Relaxed structures from a DFT study of the aqueous equilibrium [SbCl4(H2O)]⁻ + Cl⁻ ⇌ [SbCl5]²⁻ + H2O

They can include metastable forms and fragments. Learned potentials proposed many of the starting structures.

A dissolved species (5 Cl and 1 Sb atoms, charge -2, singlet), relaxed in B3LYP-D4 in a continuum of water:
6
pbc="F F F"
Sb -0.226 0.292 0.172
Cl 1.905 1.923 0.197
Cl -0.9 1.218 -2.257
Cl -2.357 -1.346 0.143
Cl 0.439 -0.613 2.614
Cl 1.138 -1.473 -0.869

A dissolved species with 12 outer waters (5 Cl, 24 H, 12 O and 1 Sb atoms, charge -2, singlet), relaxed in B3LYP-D4 in a continuum of water:
42
pbc="F F F"
Sb -1.273 2.358 0.361
Cl 0.43 3.577 1.944
Cl -1.073 4.3 -1.351
Cl -2.973 1.003 -1.321
Cl -1.48 0.255 2.201
Cl 0.618 1.232 -0.716
O 2.22 1.189 -4.065
H 2.711 1.352 -4.884
H 1.493 1.862 -4.063
O -1.85 -2.878 1.445
H -1.791 -1.959 1.771
H -0.913 -3.135 1.293
O 0.842 -3.275 0.782
H 1.345 -4.098 0.687
H 0.743 -2.9 -0.129
O 0.541 -1.042 -4.2
H 1.207 -0.317 -4.147
H 0.509 -1.428 -3.297
O 1.505 -0.968 2.188
H 0.628 -0.537 2.154
H 1.364 -1.842 1.76
O -1.63 0.662 -4.25
H -2.013 0.682 -3.351
H -0.909 -0.015 -4.213
O 2.569 -0.253 4.572
H 2.234 -0.834 5.272
H 2.193 -0.62 3.732
O 1.307 2.203 4.798
H 1.146 2.52 3.889
H 1.778 1.34 4.695
O -2.415 -2.188 -1.185
H -2.326 -2.46 -0.239
H -2.655 -1.24 -1.151
O -1.339 1.454 5.245
H -0.397 1.738 5.178
H -1.519 1.089 4.358
O 0.272 -1.943 -1.545
H 0.403 -1.043 -1.193
H -0.714 -2.065 -1.491
O 0.03 2.85 -4.1
H -0.623 2.11 -4.189
H -0.195 3.265 -3.246

A dissolved species (4 Cl, 2 H, 1 O and 1 Sb atoms, charge -1, singlet), relaxed in B3LYP-D4 in a continuum of water:
8
pbc="F F F"
Sb -0.028 -0.024 -0.967
Cl -1.432 -0.079 -3.038
Cl -0.014 -2.676 -0.776
Cl -1.996 0.045 0.489
Cl 0.035 2.637 -0.944
O 1.32 0.016 1.391
H 1.071 0.808 1.895
H 1.042 -0.727 1.952

A dissolved species with 12 outer waters (4 Cl, 24 H, 12 O and 1 Sb atoms, charge -1, singlet), relaxed in B3LYP-D4 in a continuum of water:
41
pbc="F F F"
Sb -2.157 -1.861 -1.507
Cl -4.514 -2.724 -1.32
Cl -1.194 -4.112 -0.621
Cl -3.096 0.611 -2.39
Cl -2.259 -0.977 0.778
O 2.229 0.375 1.258
H 1.596 0.974 0.794
H 2.458 -0.302 0.581
O 0.538 -1.332 2.583
H 1.145 -0.667 2.167
H -0.298 -1.234 2.093
O -0.074 0.587 -3.919
H 0.337 1.43 -3.608
H -1.025 0.708 -3.745
O 1.022 2.855 -2.773
H 0.879 2.532 -1.848
H 1.983 2.927 -2.87
O 0.427 1.733 -0.33
H 0.239 0.849 -0.729
H -0.461 2.09 -0.095
O 0.137 -0.722 -1.537
H 0.984 -1.174 -1.287
H 0.229 -0.381 -2.463
O 2.46 -1.727 -0.563
H 2.202 -2.484 0.028
H 3.198 -2.038 -1.108
O 4.445 1.798 2.094
H 4.717 2.351 1.347
H 3.659 1.3 1.762
O 1.463 -3.543 1.175
H 1.138 -2.829 1.775
H 0.666 -3.808 0.676
O -5.645 0.85 -0.349
H -4.895 0.749 -0.968
H -5.585 1.772 -0.054
O -2.177 2.621 -0.019
H -2.524 2.021 -0.711
H -2.597 2.316 0.8
O 0.124 -0.774 5.267
H -0.041 0.179 5.329
H 0.267 -0.939 4.305

A dissolved species with 12 outer waters (4 Cl, 26 H, 13 O and 1 Sb atoms, charge -1, singlet), relaxed in B3LYP-D4 in a continuum of water:
44
pbc="F F F"
Sb 1.346 2.73 0.323
Cl 3.423 3.66 1.425
Cl 2.827 1.506 -1.52
Cl -0.224 3.725 2.343
Cl 1.47 0.687 1.621
O -0.702 1.667 -0.794
H -0.761 0.673 -0.7
H -1.503 2.03 -0.338
O 0.408 -2.643 3
H -0.386 -2.265 2.549
H 0.597 -1.979 3.701
O 0.591 -0.589 4.905
H 1.42 -0.087 4.888
H -0.066 -0.005 4.458
O 1.237 0.896 -4.323
H 0.303 1.129 -4.091
H 1.746 1.163 -3.534
O -1.365 1.367 -3.521
H -1.629 0.421 -3.498
H -1.164 1.579 -2.583
O -0.854 -0.995 -0.695
H 0.093 -1.257 -0.822
H -1.297 -1.228 -1.542
O -1.33 0.897 3.527
H -2.106 1.176 4.038
H -0.958 1.724 3.158
O -1.698 -1.418 -3.296
H -0.78 -1.684 -3.57
H -2.302 -2.074 -3.676
O 0.939 -1.825 -3.804
H 1.278 -1.89 -2.885
H 1.113 -0.885 -4.053
O 2.416 -2.923 1.181
H 1.701 -2.787 1.859
H 3.217 -2.557 1.586
O 1.775 -1.599 -1.111
H 2.189 -0.715 -1.088
H 2.062 -2.061 -0.28
O -2.761 2.783 0.623
H -3.21 3.498 0.146
H -2.15 3.237 1.239
O -1.774 -1.364 1.87
H -1.486 -1.204 0.941
H -1.645 -0.514 2.343

A dissolved species with 12 outer waters (5 Cl, 24 H, 12 O and 1 Sb atoms, charge -2, singlet), relaxed in B3LYP-D4 in a continuum of water:
42
pbc="F F F"
Sb 1.723 -1.45 -2.221
Cl 4.108 -1.503 -1.14
Cl 2.356 1.02 -3.193
Cl 0.798 -0.329 -0.3
Cl -0.822 -1.341 -3.333
Cl 1.13 -3.751 -0.993
O -2.714 -0.776 -0.789
H -2.087 -0.82 -1.54
H -2.463 0.036 -0.267
O 3.561 -0.71 1.97
H 3.8 -0.795 1.027
H 2.947 -1.476 2.105
O 2.115 1.647 2.116
H 2.634 0.808 2.043
H 2.09 2.015 1.206
O 1.956 2.801 -0.466
H 2.155 2.213 -1.224
H 2.507 3.586 -0.607
O -5.251 -0.426 -1.813
H -5.231 0.416 -2.29
H -4.335 -0.531 -1.455
O -0.725 1.874 -3.504
H -1.004 0.937 -3.452
H 0.25 1.792 -3.535
O -0.806 3.133 -1.011
H -0.847 2.694 -1.892
H 0.144 3.077 -0.766
O -0.386 0.823 2.731
H -0.621 1.254 3.567
H 0.535 1.143 2.517
O -0.572 -1.955 2.895
H -1.034 -2.26 2.077
H -0.517 -0.975 2.819
O -1.689 -2.952 0.565
H -0.885 -3.169 0.056
H -2.084 -2.181 0.089
O 1.892 -2.895 2.161
H 1.01 -2.556 2.464
H 1.747 -3.131 1.225
O -2.17 1.432 0.673
H -1.677 2.056 0.085
H -1.54 1.223 1.4
